Crystal record: BaSrAl4Te4Se4 (C222)

This crystal was derived from BaAl2S2Se2 (Cccm; itself a constructed crystal) by replacing 50% of the Ba by Sr in an ordered pattern, then replacing S by Te.

How was it computed?
Structure relaxed by HSE06 in the program VASP. Also run on that structure: TASK (GPAW). Relaxed separately: r2SCAN (VASP) and the machine-learned potential MACE-MPA-0.

Computing times, on virtual CPUs of a shared AMD EPYC server
Method | k-points | One run
HSE06 (VASP) | 3×3×2 | not given
r2SCAN (VASP) | 5×5×3 | not given
mBJ (VASP) | 5×5×3 | not given
TASK (GPAW) | 5×5×3 | 11 min on 8 CPUs
r2SCANh (VASP) | 3×3×1 | not given
MACE-MPA-0 | n/a | under 1 s on 1 CPU
One run is the wall time to compute the 14-atom cell from scratch, at fixed geometry with those k-points, plus any analysis of its bands, orbitals and charges, which differs between methods. Semilocal runs correct the energies, forces and stresses of HSE06 (VASP) for a coarse k-mesh, and a single run's time leaves them out.

Spin-orbit coupling is left out of the properties listed below, though the crystal holds Te. TASK is a meta-GGA for band gaps, whose exchange depends strongly on the kinetic energy density, with LDA correlation. The HSE06 k-mesh is coarse, which can put its gap about 0.05 eV off.

Where are the atoms?
Orthorhombic, C222 (No. 21), with a = 6.509 Å, b = 11.687 Å, c = 11.707 Å
Al 8l (0.016, 0.2555, 0.7435)
Te 8l (0.243, 0.0811, 0.2569)
Se 4k (1/4, 1/4, 0.5855), 4k (1/4, 3/4, 0.0976)
Sr 2d (0, 0, 1/2)
Ba 2a (0, 0, 0)

Ba has 4 Se at 3.53 and 4 Te at 3.53 Å; Sr has 4 Se at 3.49 and 4 Te at 3.39 Å; Al has 2 Se at 2.39 to 2.40 and 2 Te at 2.61 to 2.65 Å.

What does the calculation predict?
Band gap (eV): HSE06 gives 2.90, r2SCAN gives 2.53, TASK gives 3.58
Formation energy (eV/atom): HSE06 gives −1.235, r2SCAN gives −1.254, MACE-MPA-0 gives −1.078
Volume per atom (Å³): HSE06 gives 31.80, r2SCAN gives 31.95, MACE-MPA-0 gives 32.77
Harmonic-mean electron mass (m_e): r2SCAN gives 0.436
Harmonic-mean hole mass (m_e): r2SCAN gives 0.66

In HSE06 the gap is indirect; the valence edge is mainly Te p and Se p.

What is known of its stability?
At 0 K, MACE-MPA-0 finds it unstable against strain.